Relaxed structures from a DFT study of an adlayer of CH3C on Al/Ni-terminated NiAl(110)

They can include metastable forms and reference structures, such as a clean host or a free molecule. Learned potentials proposed many of the starting structures, and made any amorphous part.

A slab (Al32C8H12Ni32), relaxed in rev-vdW-DF2 with the first 32 atoms held:
84
Lattice="9.9787 0 0 -3.3262 9.408 0 0 0 22.5" pbc="T T F"
Ni 0 0 6
Al 2.495 0 6
Ni 4.989 0 6
Al 7.484 0 6
Al -0.832 2.352 6
Ni 1.663 2.352 6
Al 4.158 2.352 6
Ni 6.652 2.352 6
Ni -1.663 4.704 6
Al 0.832 4.704 6
Ni 3.326 4.704 6
Al 5.821 4.704 6
Al -2.495 7.056 6
Ni 0 7.056 6
Al 2.495 7.056 6
Ni 4.989 7.056 6
Al 0.832 1.176 8.037
Ni 3.326 1.176 8.037
Al 5.821 1.176 8.037
Ni 8.316 1.176 8.037
Ni 0 3.528 8.037
Al 2.495 3.528 8.037
Ni 4.989 3.528 8.037
Al 7.484 3.528 8.037
Al -0.832 5.88 8.037
Ni 1.663 5.88 8.037
Al 4.158 5.88 8.037
Ni 6.653 5.88 8.037
Ni -1.663 8.232 8.037
Al 0.832 8.232 8.037
Ni 3.326 8.232 8.037
Al 5.821 8.232 8.037
Ni 1.642 2.334 10.024
Al 4.158 2.346 10.026
Al 0.823 4.698 10.046
Ni 3.348 4.714 10.033
Al 2.493 7.048 10.029
Al -2.49 7.053 10.019
Ni 0.014 7.073 10.025
Ni 5.009 0.001 10.07
Al 7.489 0.001 10.078
Ni 9.969 0.012 10.089
Al 9.142 2.342 10.079
Ni 6.675 2.369 10.106
Al 5.811 4.713 10.072
Ni 8.271 4.66 10.052
Ni 4.99 7.069 10.069
Al -0.817 9.403 10.069
Ni 1.666 5.872 11.97
Ni 3.532 1.281 12.117
Ni 4.937 3.341 12.094
Ni 0.104 3.47 12.065
Al 2.517 3.538 12.138
Al -0.804 5.856 12.107
Ni 6.694 6.098 12.096
Ni 3.195 8.048 12.084
Ni -1.808 8.092 12.094
Al 1.034 1.122 12.155
Al 5.982 1.098 12.177
Al 7.363 3.69 12.233
Al 4.172 5.814 12.168
Al 0.754 8.216 12.179
Al 5.711 8.346 12.199
Ni 8.645 1.446 12.352
C 7.512 0.032 13.143
C 5.745 4.763 13.123
C -0.779 9.368 13.12
C 8.815 2.992 13.418
C -0.779 9.371 14.65
C 5.735 4.776 14.652
C 4.058 9.303 14.665
C -0.935 3.091 14.893
H 3.485 8.402 14.943
H 4.785 5.18 15.045
H 1.524 0.034 15.061
H 3.128 0.809 15.055
H 6.856 0.756 15.115
H 5.846 3.763 15.074
H 6.545 5.405 15.06
H -0.34 8.444 15.06
H 0.046 2.697 15.207
H -0.987 4.143 15.23
H 5.042 9.234 15.163
H 8.268 2.537 15.451

A slab (Al32C10H15Ni32), relaxed in rev-vdW-DF2 with the first 32 atoms held:
89
Lattice="9.9787 0 0 -3.3262 9.408 0 0 0 22.5" pbc="T T F"
Ni 0 0 6
Al 2.495 0 6
Ni 4.989 0 6
Al 7.484 0 6
Al -0.832 2.352 6
Ni 1.663 2.352 6
Al 4.158 2.352 6
Ni 6.652 2.352 6
Ni -1.663 4.704 6
Al 0.832 4.704 6
Ni 3.326 4.704 6
Al 5.821 4.704 6
Al -2.495 7.056 6
Ni 0 7.056 6
Al 2.495 7.056 6
Ni 4.989 7.056 6
Al 0.832 1.176 8.037
Ni 3.326 1.176 8.037
Al 5.821 1.176 8.037
Ni 8.316 1.176 8.037
Ni 0 3.528 8.037
Al 2.495 3.528 8.037
Ni 4.989 3.528 8.037
Al 7.484 3.528 8.037
Al -0.832 5.88 8.037
Ni 1.663 5.88 8.037
Al 4.158 5.88 8.037
Ni 6.653 5.88 8.037
Ni -1.663 8.232 8.037
Al 0.832 8.232 8.037
Ni 3.326 8.232 8.037
Al 5.821 8.232 8.037
Ni 0.014 0.017 10.014
Al 7.477 0.004 9.987
Al 5.824 4.706 10.01
Ni 4.967 7.04 10.024
Al -2.497 7.068 10.035
Al 2.497 0.01 10.056
Al 4.16 2.349 10.058
Ni 1.66 2.351 10.095
Ni 6.643 2.361 10.06
Al 9.14 2.368 10.064
Ni -1.647 4.723 10.075
Al 0.833 4.708 10.093
Ni 3.318 4.708 10.091
Al 2.496 7.038 10.075
Ni 0.023 7.069 10.098
Ni 1.625 9.378 10.103
Ni 6.618 5.871 11.946
Ni 8.118 1.053 12.036
Ni -1.774 8.33 12.029
Ni 3.39 8.434 12.031
Al 0.64 1.228 12.148
Ni 5.158 3.695 12.076
Al 5.803 8.216 12.112
Al 5.677 1.246 12.153
Al 2.668 3.373 12.165
Al 7.589 3.519 12.174
Ni 0.239 3.64 12.246
Al 4.167 5.934 12.182
Al -0.962 5.991 12.194
Ni 3.034 0.888 12.31
Ni 1.692 5.595 12.255
Al 1.008 8.043 12.259
C 4.167 2.293 13.137
C 9.08 2.33 13.136
C 2.674 7.018 13.156
C 0.297 5.114 13.446
C -0.475 8.74 13.386
C 8.929 2.112 14.643
C 4.272 2.409 14.662
C 2.835 7.215 14.662
H 8.521 1.11 14.862
C 0.363 5.048 14.937
H 3.702 7.86 14.887
C -0.779 8.711 14.854
H 4.808 3.328 14.957
H 4.824 1.561 15.107
H 3.28 2.436 15.148
H 8.233 2.836 15.103
H 1.959 7.707 15.12
H -1.653 9.326 15.129
H -0.088 2.201 15.177
H 2.988 6.259 15.191
H -0.995 7.682 15.191
H 1.143 4.363 15.312
H -0.602 4.721 15.357
H 0.569 6.042 15.364
H 0.08 9.074 15.449

A slab (Al32C10H15Ni32), relaxed in rev-vdW-DF2 with the first 32 atoms held:
89
Lattice="9.9787 0 0 -3.3262 9.408 0 0 0 22.5" pbc="T T F"
Ni 0 0 6
Al 2.495 0 6
Ni 4.989 0 6
Al 7.484 0 6
Al -0.832 2.352 6
Ni 1.663 2.352 6
Al 4.158 2.352 6
Ni 6.652 2.352 6
Ni -1.663 4.704 6
Al 0.832 4.704 6
Ni 3.326 4.704 6
Al 5.821 4.704 6
Al -2.495 7.056 6
Ni 0 7.056 6
Al 2.495 7.056 6
Ni 4.989 7.056 6
Al 0.832 1.176 8.037
Ni 3.326 1.176 8.037
Al 5.821 1.176 8.037
Ni 8.316 1.176 8.037
Ni 0 3.528 8.037
Al 2.495 3.528 8.037
Ni 4.989 3.528 8.037
Al 7.484 3.528 8.037
Al -0.832 5.88 8.037
Ni 1.663 5.88 8.037
Al 4.158 5.88 8.037
Ni 6.653 5.88 8.037
Ni -1.663 8.232 8.037
Al 0.832 8.232 8.037
Ni 3.326 8.232 8.037
Al 5.821 8.232 8.037
Al 2.504 0.005 10.033
Ni 1.685 2.373 10.022
Al 9.142 2.358 9.989
Al -2.497 7.067 10.023
Ni 6.632 9.393 10.025
Ni 5.059 0.032 10.071
Ni 6.615 2.345 10.089
Al 4.157 2.359 10.069
Al 0.82 4.709 10.059
Ni 3.348 4.714 10.127
Al 5.812 4.707 10.069
Ni 8.286 4.716 10.062
Ni 0.001 7.023 10.053
Ni 4.963 7.033 10.117
Al 2.489 7.053 10.078
Al 4.171 9.398 10.065
Ni 8.375 1.37 12.032
Ni -0.189 3.407 12.043
Ni -1.69 8.249 11.964
Al 0.805 1.169 12.119
Ni 3.205 1.249 12.063
Al 2.282 3.607 12.148
Al 7.349 3.598 12.129
Ni 6.787 6.065 12.081
Al 0.75 8.312 12.084
Al 5.953 1.029 12.245
Al -0.768 5.897 12.201
Ni 3.207 8.056 12.236
Al 5.792 8.31 12.171
Ni 4.667 3.25 12.336
Al 4.33 5.719 12.264
Ni 1.725 6.088 12.254
C 7.597 0.002 13.158
C 5.867 4.616 13.151
C 0.714 4.696 13.161
C 4.478 1.711 13.415
C 3.021 6.667 13.481
C 7.75 0.217 14.662
C 0.57 4.475 14.666
C 6.027 4.706 14.671
H 8.143 1.224 14.884
C 4.254 1.617 14.893
H -0.261 3.785 14.891
H 6.564 5.625 14.965
C 2.959 6.716 14.968
H 6.61 3.857 15.074
H 1.475 4.029 15.116
H 5.133 8.908 15.114
H 6.794 0.111 15.2
H 4.26 0.563 15.227
H 3.291 2.049 15.214
H 5.058 4.707 15.197
H 0.369 5.418 15.205
H 2.134 7.344 15.35
H 5.056 2.136 15.449
H 2.823 5.706 15.389
H 3.899 7.108 15.389

A slab (Al32C10H15Ni32), relaxed in rev-vdW-DF2 with the first 32 atoms held:
89
Lattice="9.9787 0 0 -3.3262 9.408 0 0 0 22.5" pbc="T T F"
Ni 0 0 6
Al 2.495 0 6
Ni 4.989 0 6
Al 7.484 0 6
Al -0.832 2.352 6
Ni 1.663 2.352 6
Al 4.158 2.352 6
Ni 6.652 2.352 6
Ni -1.663 4.704 6
Al 0.832 4.704 6
Ni 3.326 4.704 6
Al 5.821 4.704 6
Al -2.495 7.056 6
Ni 0 7.056 6
Al 2.495 7.056 6
Ni 4.989 7.056 6
Al 0.832 1.176 8.037
Ni 3.326 1.176 8.037
Al 5.821 1.176 8.037
Ni 8.316 1.176 8.037
Ni 0 3.528 8.037
Al 2.495 3.528 8.037
Ni 4.989 3.528 8.037
Al 7.484 3.528 8.037
Al -0.832 5.88 8.037
Ni 1.663 5.88 8.037
Al 4.158 5.88 8.037
Ni 6.653 5.88 8.037
Ni -1.663 8.232 8.037
Al 0.832 8.232 8.037
Ni 3.326 8.232 8.037
Al 5.821 8.232 8.037
Ni 1.631 2.3 10.044
Al 4.151 2.356 10.011
Al 0.841 4.699 10.046
Ni 8.309 4.685 10.028
Ni 3.365 4.752 10.046
Ni 0.015 7.069 10.029
Al 7.478 7.059 10.021
Ni -0.007 0.018 10.122
Al 7.483 0.001 10.077
Ni 6.662 2.334 10.095
Al 9.14 2.346 10.06
Al 5.826 4.705 10.053
Al 2.498 7.064 10.059
Ni 4.969 7.057 10.123
Al -0.831 9.403 10.053
Ni 1.684 9.405 10.096
Ni 3.504 1.304 12.091
Ni 4.928 3.318 12.088
Al 2.465 3.549 12.062
Ni -0.097 3.587 12.056
Al 7.389 3.666 12.131
Al -0.856 5.898 12.133
Ni 1.576 5.954 12.058
Ni 6.698 6.091 12.104
Ni -1.848 8.119 12.1
Al 0.671 8.276 12.132
Al 1.014 1.124 12.224
Al 5.959 1.08 12.22
Al 4.267 5.727 12.224
Al 5.656 8.35 12.2
Ni 8.456 1.518 12.297
Ni 3.054 7.989 12.291
C 5.849 4.679 13.131
C -0.799 9.386 13.131
C 7.468 0.013 13.207
C -0.157 2.239 13.404
C 2.827 6.465 13.403
C 7.453 0.021 14.74
C 5.874 4.649 14.659
C -0.766 9.376 14.659
C -0.098 2.494 14.877
C 2.613 6.333 14.878
H 6.734 4.07 15.042
H -0.063 8.616 15.046
H 2.884 0.941 15.068
H 7.537 1.044 15.142
H 4.967 4.177 15.073
H 5.956 5.662 15.089
H 3.19 9.009 15.14
H -1.753 9.138 15.092
H 0.889 2.901 15.161
H -0.856 3.216 15.228
H 2.493 5.271 15.16
H 1.714 6.862 15.24
H 4.955 8.843 15.178
H 3.48 6.717 15.446
H -0.233 1.56 15.451

A slab (Al32C10H15Ni32), relaxed in rev-vdW-DF2 with the first 32 atoms held:
89
Lattice="9.9787 0 0 -3.3262 9.408 0 0 0 22.5" pbc="T T F"
Ni 0 0 6
Al 2.495 0 6
Ni 4.989 0 6
Al 7.484 0 6
Al -0.832 2.352 6
Ni 1.663 2.352 6
Al 4.158 2.352 6
Ni 6.652 2.352 6
Ni -1.663 4.704 6
Al 0.832 4.704 6
Ni 3.326 4.704 6
Al 5.821 4.704 6
Al -2.495 7.056 6
Ni 0 7.056 6
Al 2.495 7.056 6
Ni 4.989 7.056 6
Al 0.832 1.176 8.037
Ni 3.326 1.176 8.037
Al 5.821 1.176 8.037
Ni 8.316 1.176 8.037
Ni 0 3.528 8.037
Al 2.495 3.528 8.037
Ni 4.989 3.528 8.037
Al 7.484 3.528 8.037
Al -0.832 5.88 8.037
Ni 1.663 5.88 8.037
Al 4.158 5.88 8.037
Ni 6.653 5.88 8.037
Ni -1.663 8.232 8.037
Al 0.832 8.232 8.037
Ni 3.326 8.232 8.037
Al 5.821 8.232 8.037
Ni 1.668 2.356 10.043
Al 4.155 2.352 10.021
Ni 6.64 2.356 10.045
Al 9.146 2.353 9.984
Ni 8.307 4.714 10.045
Al -2.495 7.059 10.022
Ni 6.65 9.402 10.042
Al 2.494 0 10.063
Al 0.834 4.707 10.072
Ni 3.339 4.729 10.099
Al 5.822 4.704 10.067
Ni 0.017 7.042 10.079
Ni 4.97 7.036 10.099
Al 2.495 7.056 10.093
Ni 1.681 9.397 10.08
Al 4.155 9.405 10.072
Ni 8.449 1.343 12.033
Ni -0.113 3.345 12.034
Al 0.918 1.114 12.141
Ni 3.425 1.373 12.105
Ni 4.877 3.354 12.104
Al 7.416 3.576 12.12
Ni 6.779 6.043 12.105
Ni -1.815 8.074 12.108
Al 5.907 1.128 12.185
Al 2.384 3.605 12.165
Al -0.758 5.815 12.185
Al 4.312 5.771 12.23
Al 0.68 8.339 12.152
Al 5.711 8.31 12.164
Ni 1.701 6.117 12.262
Ni 3.114 8.117 12.263
C 2.464 0.023 13.111
C 7.506 0.07 13.144
C 5.897 4.649 13.119
C 0.772 4.66 13.144
C 3.027 6.679 13.475
C 2.447 0.033 14.642
C 7.675 0.287 14.649
C 0.623 4.431 14.649
C 5.925 4.629 14.647
H 8.07 1.294 14.866
H -0.198 3.725 14.867
H 1.655 0.691 15.043
H 6.76 4.014 15.027
C 2.975 6.715 14.965
H 3.403 0.398 15.058
H 1.533 3.995 15.1
H 4.999 4.2 15.069
H 6.057 5.64 15.069
H -1.064 8.432 15.053
H 5.061 8.98 15.098
H 6.721 0.181 15.194
H 0.407 5.367 15.193
H 2.884 5.698 15.38
H 3.904 7.14 15.38
H 2.133 7.311 15.359

A slab (Al32C12H18Ni32), relaxed in rev-vdW-DF2 with the first 32 atoms held:
94
Lattice="9.9787 0 0 -3.3262 9.408 0 0 0 22.5" pbc="T T F"
Ni 0 0 6
Al 2.495 0 6
Ni 4.989 0 6
Al 7.484 0 6
Al -0.832 2.352 6
Ni 1.663 2.352 6
Al 4.158 2.352 6
Ni 6.652 2.352 6
Ni -1.663 4.704 6
Al 0.832 4.704 6
Ni 3.326 4.704 6
Al 5.821 4.704 6
Al -2.495 7.056 6
Ni 0 7.056 6
Al 2.495 7.056 6
Ni 4.989 7.056 6
Al 0.832 1.176 8.037
Ni 3.326 1.176 8.037
Al 5.821 1.176 8.037
Ni 8.316 1.176 8.037
Ni 0 3.528 8.037
Al 2.495 3.528 8.037
Ni 4.989 3.528 8.037
Al 7.484 3.528 8.037
Al -0.832 5.88 8.037
Ni 1.663 5.88 8.037
Al 4.158 5.88 8.037
Ni 6.653 5.88 8.037
Ni -1.663 8.232 8.037
Al 0.832 8.232 8.037
Ni 3.326 8.232 8.037
Al 5.821 8.232 8.037
Ni 1.653 2.338 10.015
Al 4.172 2.342 9.986
Al 9.145 2.346 10.037
Al 0.834 4.702 10.032
Ni 3.336 4.718 10.015
Al 2.5 7.061 10.037
Al 7.479 0.004 10.053
Ni 6.69 2.368 10.118
Al 5.827 4.712 10.055
Ni 8.302 4.695 10.099
Al -2.491 7.053 10.082
Ni 0.004 7.071 10.099
Ni 4.991 7.059 10.1
Al -0.837 9.4 10.055
Ni 1.66 9.367 10.118
Ni 6.65 9.405 10.1
Ni 3.516 1.304 12.04
Ni 4.932 3.307 12.04
Ni 0.091 3.423 12.019
Ni 1.792 5.828 12.018
Al 0.974 1.146 12.122
Al 2.514 3.514 12.104
Al 4.234 5.756 12.122
Al 5.97 1.07 12.174
Al -0.687 5.778 12.161
Ni 6.657 6.155 12.237
Ni -1.921 8.137 12.237
Al 5.625 8.37 12.177
Ni 8.552 1.441 12.258
Al 7.324 3.708 12.251
Ni 3.154 7.92 12.259
Al 0.608 8.323 12.251
C 7.464 0.014 13.192
C 2.444 0.117 13.158
C 5.693 4.712 13.158
C 8.796 2.975 13.376
C -1.925 6.653 13.43
C 1.788 7.178 13.375
C 7.481 0.002 14.724
C 2.54 0.342 14.666
C 5.514 4.546 14.666
C -0.876 3.039 14.841
C 1.828 6.866 14.841
H 2.836 1.382 14.892
H 4.631 3.923 14.893
C -2.029 6.727 14.918
H 8.42 0.417 15.124
H -0.033 2.392 15.141
H 6.374 4.048 15.145
H -0.606 4.068 15.137
H 0.948 6.267 15.134
H 2.719 6.287 15.14
H 4.065 8.388 15.124
H -0.031 9.104 15.145
H 1.58 0.153 15.177
H 6.657 0.593 15.165
H 5.375 5.515 15.178
H 7.094 7.332 15.268
H 7.84 5.722 15.356
H -1.117 7.165 15.355
H 8.227 2.748 15.452
H 1.809 7.787 15.453

A slab (Al32C12H18Ni32), relaxed in rev-vdW-DF2 with the first 32 atoms held:
94
Lattice="9.9787 0 0 -3.3262 9.408 0 0 0 22.5" pbc="T T F"
Ni 0 0 6
Al 2.495 0 6
Ni 4.989 0 6
Al 7.484 0 6
Al -0.832 2.352 6
Ni 1.663 2.352 6
Al 4.158 2.352 6
Ni 6.652 2.352 6
Ni -1.663 4.704 6
Al 0.832 4.704 6
Ni 3.326 4.704 6
Al 5.821 4.704 6
Al -2.495 7.056 6
Ni 0 7.056 6
Al 2.495 7.056 6
Ni 4.989 7.056 6
Al 0.832 1.176 8.037
Ni 3.326 1.176 8.037
Al 5.821 1.176 8.037
Ni 8.316 1.176 8.037
Ni 0 3.528 8.037
Al 2.495 3.528 8.037
Ni 4.989 3.528 8.037
Al 7.484 3.528 8.037
Al -0.832 5.88 8.037
Ni 1.663 5.88 8.037
Al 4.158 5.88 8.037
Ni 6.653 5.88 8.037
Ni -1.663 8.232 8.037
Al 0.832 8.232 8.037
Ni 3.326 8.232 8.037
Al 5.821 8.232 8.037
Al 9.132 2.346 10.04
Ni 1.663 2.352 10.009
Al 4.173 2.358 10.041
Al 0.834 4.706 10.03
Ni 3.359 4.716 10.047
Al 7.484 7.038 10.033
Al 2.495 7.074 10.033
Al -0.834 9.406 10.03
Ni 6.62 9.396 10.047
Ni 5.017 0.019 10.13
Al 5.829 4.705 10.052
Ni 8.288 4.685 10.13
Ni 0 7.056 10.074
Ni 4.989 7.056 10.099
Al 4.15 9.407 10.052
Ni 6.652 2.352 10.199
Ni 3.299 1.252 12.022
Ni 0.027 3.452 12.022
Ni 1.81 5.853 12.007
Ni -1.81 8.259 12.007
Al 0.904 1.171 12.098
Al 2.422 3.533 12.098
Al 4.271 5.745 12.136
Al 5.708 8.367 12.136
Al -0.655 5.797 12.18
Ni 6.764 6.207 12.249
Ni 3.215 7.905 12.249
Al 0.655 8.315 12.18
Al 6.047 0.975 12.271
Ni 8.518 1.458 12.279
Ni 4.786 3.247 12.279
Al 7.258 3.729 12.272
C 5.702 4.783 13.212
C 4.276 9.33 13.212
C 4.568 1.704 13.385
C 8.737 3 13.385
C -1.798 6.882 13.361
C 1.798 7.23 13.361
C 5.649 4.816 14.738
C 4.329 9.297 14.738
C 1.846 6.925 14.827
C -1.846 7.186 14.828
C 4.266 1.635 14.851
C -0.94 3.068 14.851
H 8.616 0.282 15.114
H 3.333 2.155 15.13
H -0.013 2.538 15.131
H 4.692 4.417 15.114
H 5.742 5.844 15.125
H 2.717 6.311 15.117
H 0.946 6.365 15.136
H -0.946 7.746 15.137
H -2.717 7.8 15.117
H 4.229 8.271 15.126
H 6.859 0.491 15.208
H 4.159 0.584 15.176
H -0.821 4.118 15.175
H 6.451 4.222 15.209
H -1.874 6.262 15.433
H 1.874 7.849 15.434
H 5.085 2.072 15.451
H 8.215 2.641 15.451

A slab (Al32C12H18Ni32), relaxed in rev-vdW-DF2 with the first 32 atoms held:
94
Lattice="9.9787 0 0 -3.3262 9.408 0 0 0 22.5" pbc="T T F"
Ni 0 0 6
Al 2.495 0 6
Ni 4.989 0 6
Al 7.484 0 6
Al -0.832 2.352 6
Ni 1.663 2.352 6
Al 4.158 2.352 6
Ni 6.652 2.352 6
Ni -1.663 4.704 6
Al 0.832 4.704 6
Ni 3.326 4.704 6
Al 5.821 4.704 6
Al -2.495 7.056 6
Ni 0 7.056 6
Al 2.495 7.056 6
Ni 4.989 7.056 6
Al 0.832 1.176 8.037
Ni 3.326 1.176 8.037
Al 5.821 1.176 8.037
Ni 8.316 1.176 8.037
Ni 0 3.528 8.037
Al 2.495 3.528 8.037
Ni 4.989 3.528 8.037
Al 7.484 3.528 8.037
Al -0.832 5.88 8.037
Ni 1.663 5.88 8.037
Al 4.158 5.88 8.037
Ni 6.653 5.88 8.037
Ni -1.663 8.232 8.037
Al 0.832 8.232 8.037
Ni 3.326 8.232 8.037
Al 5.821 8.232 8.037
Ni 6.653 2.352 10.035
Al 5.817 4.706 9.979
Ni 4.989 7.056 10.037
Al 4.162 9.405 9.978
Ni 0.033 0.03 10.098
Al 2.496 0.003 10.086
Ni 4.968 0.02 10.063
Al 4.155 2.346 10.064
Al -0.829 2.357 10.065
Ni 1.663 2.352 10.141
Ni -1.642 4.683 10.063
Al 0.83 4.701 10.086
Ni 3.292 4.674 10.098
Al -2.495 7.061 10.055
Ni 0 7.056 10.087
Al 2.495 7.05 10.055
Ni 8.209 0.987 12.029
Ni 5.097 3.715 12.03
Ni 6.489 5.726 12.026
Ni 3.49 8.385 12.027
Al 5.786 1.213 12.127
Al 7.519 3.491 12.128
Al -0.984 5.98 12.147
Al 4.047 5.95 12.149
Al 0.985 8.131 12.147
Al 5.932 8.16 12.15
Ni 3.31 0.93 12.246
Ni 0.015 3.772 12.245
Ni 1.466 5.727 12.247
Ni -1.465 8.382 12.245
Al 0.637 1.328 12.255
Al 2.69 3.375 12.255
C 8.953 2.391 13.15
C 7.43 7.02 13.136
C 2.549 7.09 13.136
C 4.35 2.313 13.151
C 1.948 0.429 13.456
C 1.377 4.271 13.457
C 7.283 6.793 14.642
C 2.696 7.313 14.643
C 8.776 2.207 14.655
C 4.53 2.492 14.656
C 2.059 0.339 14.944
H 7.914 1.554 14.877
H 5.384 3.155 14.878
C 1.267 4.355 14.945
H 6.891 5.783 14.856
H 3.087 8.322 14.86
H -0.326 1.737 15.13
H 3.65 2.948 15.138
H 3.402 6.601 15.108
H 6.577 7.503 15.109
H 4.717 1.53 15.166
H 8.603 3.168 15.171
H -1.734 6.892 15.175
H 1.734 7.21 15.176
H 0.428 4.985 15.289
H -0.432 9.109 15.285
H 2.209 1.336 15.391
H 1.125 3.355 15.388
H 2.19 4.767 15.387
H -2.193 9.339 15.383

A slab (Al32C12H18Ni32), relaxed in rev-vdW-DF2 with the first 32 atoms held:
94
Lattice="9.9787 0 0 -3.3262 9.408 0 0 0 22.5" pbc="T T F"
Ni 0 0 6
Al 2.495 0 6
Ni 4.989 0 6
Al 7.484 0 6
Al -0.832 2.352 6
Ni 1.663 2.352 6
Al 4.158 2.352 6
Ni 6.652 2.352 6
Ni -1.663 4.704 6
Al 0.832 4.704 6
Ni 3.326 4.704 6
Al 5.821 4.704 6
Al -2.495 7.056 6
Ni 0 7.056 6
Al 2.495 7.056 6
Ni 4.989 7.056 6
Al 0.832 1.176 8.037
Ni 3.326 1.176 8.037
Al 5.821 1.176 8.037
Ni 8.316 1.176 8.037
Ni 0 3.528 8.037
Al 2.495 3.528 8.037
Ni 4.989 3.528 8.037
Al 7.484 3.528 8.037
Al -0.832 5.88 8.037
Ni 1.663 5.88 8.037
Al 4.158 5.88 8.037
Ni 6.653 5.88 8.037
Ni -1.663 8.232 8.037
Al 0.832 8.232 8.037
Ni 3.326 8.232 8.037
Al 5.821 8.232 8.037
Ni 5.001 0.03 10.042
Al 7.495 0.01 10.05
Al 4.154 2.344 10.048
Al 0.826 4.69 10.05
Al 5.811 4.711 9.974
Ni -0.024 7.035 10.042
Al 2.505 7.049 10.034
Al -2.489 7.062 10.048
Al 2.491 0.002 10.082
Ni 6.678 2.346 10.073
Al -0.831 2.351 10.067
Ni 3.284 4.643 10.055
Ni -1.649 4.681 10.073
Ni 5.033 7.116 10.055
Ni 0.004 0.021 10.176
Ni 1.646 2.341 10.176
Ni 5.142 3.679 12.021
Ni 6.562 5.688 12.02
Ni 1.599 5.889 12.041
Ni 3.296 8.29 12.041
Al 5.696 1.216 12.124
Al 7.571 3.466 12.148
Al 4.124 5.904 12.065
Al -0.91 5.986 12.124
Al 0.888 8.192 12.086
Al 2.708 3.428 12.25
Ni 8.068 0.932 12.284
Ni 3.221 0.984 12.25
Al 0.571 1.361 12.283
Ni 0.146 3.843 12.283
Al 5.986 8.065 12.25
Ni -1.517 8.397 12.251
C 4.297 2.339 13.162
C 8.985 2.468 13.216
C -2.436 6.93 13.162
C 1.516 4.539 13.402
C 4.54 8.818 13.402
C 1.881 0.435 13.467
C 4.487 2.511 14.667
C 8.927 2.509 14.741
C 7.446 6.696 14.667
H 5.341 3.175 14.887
C 1.518 4.82 14.873
H 7.113 5.667 14.89
C 4.273 8.72 14.873
C 2.008 0.347 14.952
H 7.977 2.096 15.12
H -0.978 3.542 15.12
H 4.682 1.546 15.169
H -0.239 1.934 15.219
H 3.607 2.957 15.159
H 2.498 5.22 15.192
H 0.756 5.559 15.178
H -1.56 6.845 15.169
H 6.726 7.372 15.158
H 4.228 7.662 15.192
H 3.32 9.188 15.176
H -0.454 9.151 15.282
H 2.12 1.35 15.397
H -2.222 9.308 15.399
H 1.339 3.9 15.459
H 5.078 9.199 15.46

A slab (Al32C14H21Ni32), relaxed in rev-vdW-DF2 with the first 32 atoms held:
99
Lattice="9.9787 0 0 -3.3262 9.408 0 0 0 22.5" pbc="T T F"
Ni 0 0 6
Al 2.495 0 6
Ni 4.989 0 6
Al 7.484 0 6
Al -0.832 2.352 6
Ni 1.663 2.352 6
Al 4.158 2.352 6
Ni 6.652 2.352 6
Ni -1.663 4.704 6
Al 0.832 4.704 6
Ni 3.326 4.704 6
Al 5.821 4.704 6
Al -2.495 7.056 6
Ni 0 7.056 6
Al 2.495 7.056 6
Ni 4.989 7.056 6
Al 0.832 1.176 8.037
Ni 3.326 1.176 8.037
Al 5.821 1.176 8.037
Ni 8.316 1.176 8.037
Ni 0 3.528 8.037
Al 2.495 3.528 8.037
Ni 4.989 3.528 8.037
Al 7.484 3.528 8.037
Al -0.832 5.88 8.037
Ni 1.663 5.88 8.037
Al 4.158 5.88 8.037
Ni 6.653 5.88 8.037
Ni -1.663 8.232 8.037
Al 0.832 8.232 8.037
Ni 3.326 8.232 8.037
Al 5.821 8.232 8.037
Al 7.477 0.005 10.037
Ni 1.663 2.326 10.025
Al 9.135 2.343 10.031
Al 0.831 4.704 10.023
Ni 3.351 4.713 10.026
Al -2.484 7.048 10.042
Al 2.498 7.069 10.029
Al 4.169 2.344 10.051
Al 5.826 4.704 10.054
Ni 8.29 4.678 10.105
Ni 0.015 7.089 10.105
Ni 4.991 7.064 10.07
Al -0.83 9.403 10.054
Ni 6.646 9.403 10.07
Ni 6.658 2.353 10.175
Ni 1.664 9.402 10.175
Ni 0.036 3.427 12.014
Ni 1.77 5.878 12.013
Al 0.939 1.148 12.088
Al 2.434 3.571 12.075
Al -0.68 5.773 12.117
Al 4.22 5.787 12.089
Al 5.675 8.335 12.104
Al 6.08 0.993 12.236
Ni 3.434 1.384 12.197
Ni 4.83 3.356 12.197
Ni 6.685 6.142 12.178
Ni 3.151 7.934 12.249
Ni -1.899 8.114 12.177
Ni 8.538 1.439 12.253
Al 7.259 3.732 12.3
Al 0.563 8.376 12.302
C 2.316 0.122 13.207
C 5.647 4.831 13.207
C 4.285 9.315 13.198
C 4.773 1.916 13.419
C 8.738 2.967 13.382
C -1.912 6.645 13.385
C 1.78 7.235 13.381
C 2.123 0.262 14.711
C 5.459 4.961 14.713
C 4.378 9.239 14.72
C -0.922 2.99 14.848
C 1.867 6.921 14.846
C 4.773 1.915 14.911
C -1.905 6.644 14.878
H 2.165 1.319 15.02
H 4.475 4.575 15.024
H 5.503 6.013 15.035
H -2.186 9.285 15.028
H 8.643 0.275 15.088
H -0.119 2.289 15.131
H 1.044 6.25 15.149
H 2.804 6.413 15.128
H 4.362 8.194 15.071
H 6.881 0.351 15.235
H -0.582 3.995 15.156
H 4.691 0.885 15.296
H 5.722 2.32 15.298
H 6.213 4.416 15.307
H -1.983 5.617 15.264
H -0.958 7.054 15.26
H 7.257 7.228 15.335
H -0.446 9.136 15.311
H 3.956 2.5 15.368
H 8.171 2.746 15.462
H 1.785 7.833 15.466
